Relaxed structures: Fd-3m Si(110) on F-43m ZrCoBi(110)

4 cells of Si(110) on 3 of ZrCoBi(110), with [1-10] along [1-1-2]; the film is strained by −1.7% and −1.7% in the plane and +1.1% along its normal. The learned potential PET-MAD placed the film on the substrate, for up to three pairs of terminations. DFT then relaxed up to 6 Å on each side of the interface, with the rest of the substrate held and the rest of the film rigid, and the same atoms of each slab alone.

The interface (Bi33Co33H8Si96Zr33), relaxed in r2SCAN+rVV10:
203
Lattice="4.361 6.1675 0 -8.7221 6.1675 0 0 0 60.48" pbc="T T F"
Bi -0.003 3.041 6.876
Bi -4.364 9.208 6.876
Bi -0.003 9.208 6.876
Zr -4.364 6.137 7.249
Zr -0.003 6.137 7.249
Zr -4.364 12.304 7.249
Co -2.184 4.608 7.314
Co 2.177 4.608 7.314
Co -2.184 10.776 7.314
Zr -2.181 3.105 9.205
Zr 2.18 3.105 9.205
Zr -2.181 9.273 9.205
Co -0.003 1.503 9.251
Co -4.364 7.671 9.251
Co -0.003 7.671 9.251
Bi -6.544 6.199 9.35
Bi -2.183 6.199 9.35
Bi 2.178 6.199 9.35
Bi -0.001 3.071 11.433
Bi -4.362 9.239 11.433
Bi -0.001 9.239 11.433
Co -2.182 4.622 11.479
Co 2.179 4.622 11.479
Zr -4.361 6.151 11.482
Zr 0 6.151 11.482
Co -2.182 10.79 11.479
Zr -4.361 12.318 11.482
Co 0 1.542 13.627
Zr -2.18 3.084 13.627
Zr 2.181 3.084 13.627
Bi -6.542 6.168 13.627
Bi -2.181 6.168 13.627
Bi 2.18 6.168 13.627
Co -4.361 7.709 13.627
Co 0 7.709 13.627
Zr -2.18 9.251 13.627
Zr 0 0 15.807
Bi -4.361 3.084 15.807
Bi 0 3.084 15.807
Co -6.542 4.626 15.807
Co -2.18 4.626 15.807
Co 2.18 4.626 15.807
Zr -4.361 6.168 15.807
Zr 0 6.168 15.807
Bi -4.361 9.251 15.807
Co 0 1.542 17.988
Zr -2.18 3.084 17.988
Zr 2.181 3.084 17.988
Bi -6.542 6.168 17.988
Bi -2.181 6.168 17.988
Bi 2.18 6.168 17.988
Co -4.361 7.709 17.988
Co 0 7.709 17.988
Zr -2.18 9.251 17.988
Zr 0 0 20.169
Bi -4.361 3.084 20.169
Bi 0 3.084 20.169
Co -6.542 4.626 20.169
Co -2.18 4.626 20.169
Co 2.18 4.626 20.169
Zr -4.361 6.168 20.169
Zr 0 6.168 20.169
Bi -4.361 9.251 20.169
Co 0 1.542 22.349
Zr -2.18 3.084 22.349
Zr 2.181 3.084 22.349
Bi -6.542 6.168 22.349
Bi -2.181 6.168 22.349
Bi 2.18 6.168 22.349
Co -4.361 7.709 22.349
Co 0 7.709 22.349
Zr -2.18 9.251 22.349
Bi -4.375 3.094 24.524
Bi 0.019 3.08 24.486
Co -2.175 4.622 24.501
Co 2.184 4.619 24.508
Zr -0.009 6.175 24.49
Bi -4.359 9.254 24.531
Co -6.54 4.638 24.584
Zr -8.694 6.163 24.568
Zr -4.386 6.175 24.552
Zr -2.109 3.064 26.61
Co 0.005 1.521 26.693
Zr 2.152 3.084 26.668
Bi -2.161 6.171 26.674
Bi 2.098 6.184 26.66
Co -4.325 7.739 26.739
Co -0.041 7.722 26.679
Zr -2.217 9.239 26.741
Bi -6.48 6.157 26.905
Bi -4.243 3.183 28.661
Co -2.085 4.68 28.774
Co 2.036 4.745 28.777
Bi -0.022 3.117 28.853
Zr 4.193 6.156 28.856
Bi -4.437 9.281 28.886
Zr -0.072 6.202 29.033
Zr -4.065 6.284 29.119
Co -6.499 4.734 29.333
Si 2.574 4.793 30.964
Si -2.406 5.066 30.985
Si -2.369 7.434 31.047
Si -3.61 11.461 31.134
Si 0.498 1.516 31.163
Si -4.928 4.537 31.178
Si -0.196 8.355 31.189
Si -6.07 8.599 31.199
Si -1.038 4.54 32.887
Si 1.233 5.325 32.881
Si -0.905 2.212 32.958
Si 1.219 7.64 32.961
Si -3.087 8.335 33.107
Si -5.288 7.653 33.175
Si -5.379 5.342 33.284
Si -3.153 10.677 33.259
Si 2.179 4.575 34.942
Si -1.971 5.29 34.948
Si 0.079 1.467 34.975
Si -1.999 7.617 35.024
Si -6.454 8.425 35.031
Si 0.197 8.382 34.97
Si -4.162 4.532 35.059
Si -4.346 11.479 35.059
Si -0.958 2.224 36.942
Si -0.974 4.55 36.942
Si -5.319 5.308 36.942
Si 1.223 5.308 36.942
Si -5.335 7.633 36.942
Si 1.206 7.633 36.942
Si -3.138 8.392 36.942
Si -3.155 10.717 36.942
Si 0.116 1.466 38.883
Si -4.245 4.55 38.883
Si 2.297 4.55 38.883
Si -2.048 5.308 38.883
Si -2.064 7.633 38.883
Si -6.409 8.392 38.883
Si 0.132 8.392 38.883
Si -4.229 11.475 38.883
Si -0.958 2.224 40.825
Si -0.974 4.55 40.825
Si -5.319 5.308 40.825
Si 1.223 5.308 40.825
Si -5.335 7.633 40.825
Si 1.206 7.633 40.825
Si -3.138 8.392 40.825
Si -3.155 10.717 40.825
Si 0.116 1.466 42.766
Si -4.245 4.55 42.766
Si 2.297 4.55 42.766
Si -2.048 5.308 42.766
Si -2.064 7.633 42.766
Si -6.409 8.392 42.766
Si 0.132 8.392 42.766
Si -4.229 11.475 42.766
Si -0.958 2.224 44.708
Si -0.974 4.55 44.708
Si -5.319 5.308 44.708
Si 1.223 5.308 44.708
Si -5.335 7.633 44.708
Si 1.206 7.633 44.708
Si -3.138 8.392 44.708
Si -3.155 10.717 44.708
Si 0.116 1.466 46.649
Si -4.245 4.55 46.649
Si 2.297 4.55 46.649
Si -2.048 5.308 46.649
Si -2.064 7.633 46.649
Si -6.409 8.392 46.649
Si 0.132 8.392 46.649
Si -4.229 11.475 46.649
Si -0.958 2.229 48.583
Si -0.972 4.551 48.583
Si -5.319 5.312 48.583
Si 1.223 5.312 48.583
Si -5.333 7.635 48.583
Si 1.209 7.635 48.583
Si -3.138 8.396 48.583
Si -3.152 10.719 48.583
Si 0.115 1.471 50.518
Si -4.246 4.555 50.518
Si 2.296 4.555 50.518
Si -2.046 5.312 50.517
Si -2.065 7.639 50.518
Si -6.407 8.396 50.517
Si 0.135 8.396 50.517
Si -4.226 11.48 50.517
Si -0.961 2.236 52.447
Si -0.968 4.554 52.447
Si -5.322 5.319 52.447
Si 1.22 5.319 52.447
Si -5.33 7.637 52.447
Si 1.212 7.637 52.447
Si -3.142 8.403 52.447
Si -3.149 10.721 52.447
H -0.227 1.72 53.642
H -4.588 4.804 53.642
H 1.954 4.804 53.642
H -1.703 5.075 53.639
H -2.407 7.888 53.642
H -6.064 8.158 53.639
H 0.478 8.158 53.639
H -3.883 11.242 53.639

The strained slab of Fd-3m Si(110) alone (H8Si96), relaxed in r2SCAN+rVV10:
104
Lattice="4.361 6.1675 0 -8.7221 6.1675 0 0 0 35.84" pbc="T T F"
Si -4.416 4.689 6.509
Si -2.236 7.772 6.509
Si -6.182 8.231 6.516
Si -4.001 11.315 6.516
Si 0.541 1.166 7.291
Si 2.722 4.25 7.291
Si -2.415 5.59 7.287
Si -0.234 8.674 7.287
Si -0.939 2.211 8.739
Si -0.947 4.531 8.739
Si -5.279 5.266 8.667
Si 1.242 5.295 8.739
Si -5.335 7.618 8.669
Si 1.233 7.614 8.739
Si -3.099 8.349 8.667
Si -3.154 10.702 8.669
Si 0.149 1.436 10.691
Si -4.244 4.541 10.657
Si 2.33 4.519 10.691
Si -2.037 5.294 10.693
Si -2.064 7.625 10.657
Si -6.366 8.355 10.656
Si 0.143 8.378 10.693
Si -4.185 11.438 10.656
Si -0.936 2.201 12.624
Si -0.952 4.526 12.624
Si -5.297 5.285 12.624
Si 1.245 5.285 12.624
Si -5.313 7.61 12.624
Si 1.228 7.61 12.624
Si -3.116 8.368 12.624
Si -3.133 10.694 12.624
Si 0.138 1.442 14.565
Si -4.223 4.526 14.565
Si 2.318 4.526 14.565
Si -2.026 5.285 14.565
Si -2.043 7.61 14.565
Si -6.387 8.368 14.565
Si 0.154 8.368 14.565
Si -4.207 11.452 14.565
Si -0.936 2.201 16.507
Si -0.952 4.526 16.507
Si -5.297 5.285 16.507
Si 1.245 5.285 16.507
Si -5.313 7.61 16.507
Si 1.228 7.61 16.507
Si -3.116 8.368 16.507
Si -3.133 10.694 16.507
Si 0.138 1.442 18.448
Si -4.223 4.526 18.448
Si 2.318 4.526 18.448
Si -2.026 5.285 18.448
Si -2.043 7.61 18.448
Si -6.387 8.368 18.448
Si 0.154 8.368 18.448
Si -4.207 11.452 18.448
Si -0.936 2.201 20.39
Si -0.952 4.526 20.39
Si -5.297 5.285 20.39
Si 1.245 5.285 20.39
Si -5.313 7.61 20.39
Si 1.228 7.61 20.39
Si -3.116 8.368 20.39
Si -3.133 10.694 20.39
Si 0.138 1.442 22.331
Si -4.223 4.526 22.331
Si 2.318 4.526 22.331
Si -2.026 5.285 22.331
Si -2.043 7.61 22.331
Si -6.387 8.368 22.331
Si 0.154 8.368 22.331
Si -4.207 11.452 22.331
Si -0.936 2.205 24.265
Si -0.95 4.528 24.265
Si -5.297 5.289 24.265
Si 1.244 5.289 24.265
Si -5.311 7.612 24.265
Si 1.23 7.612 24.265
Si -3.117 8.373 24.265
Si -3.131 10.695 24.265
Si 0.137 1.448 26.2
Si -4.224 4.532 26.2
Si 2.317 4.532 26.2
Si -2.024 5.289 26.199
Si -2.044 7.616 26.2
Si -6.385 8.373 26.199
Si 0.156 8.373 26.199
Si -4.205 11.457 26.199
Si -0.939 2.212 28.129
Si -0.947 4.53 28.129
Si -5.3 5.296 28.129
Si 1.241 5.296 28.129
Si -5.308 7.614 28.129
Si 1.234 7.614 28.129
Si -3.12 8.38 28.129
Si -3.127 10.698 28.129
H -0.205 1.697 29.324
H -4.566 4.781 29.324
H 1.975 4.781 29.324
H -1.681 5.051 29.321
H -2.386 7.864 29.324
H -6.042 8.135 29.321
H 0.499 8.135 29.321
H -3.862 11.219 29.321
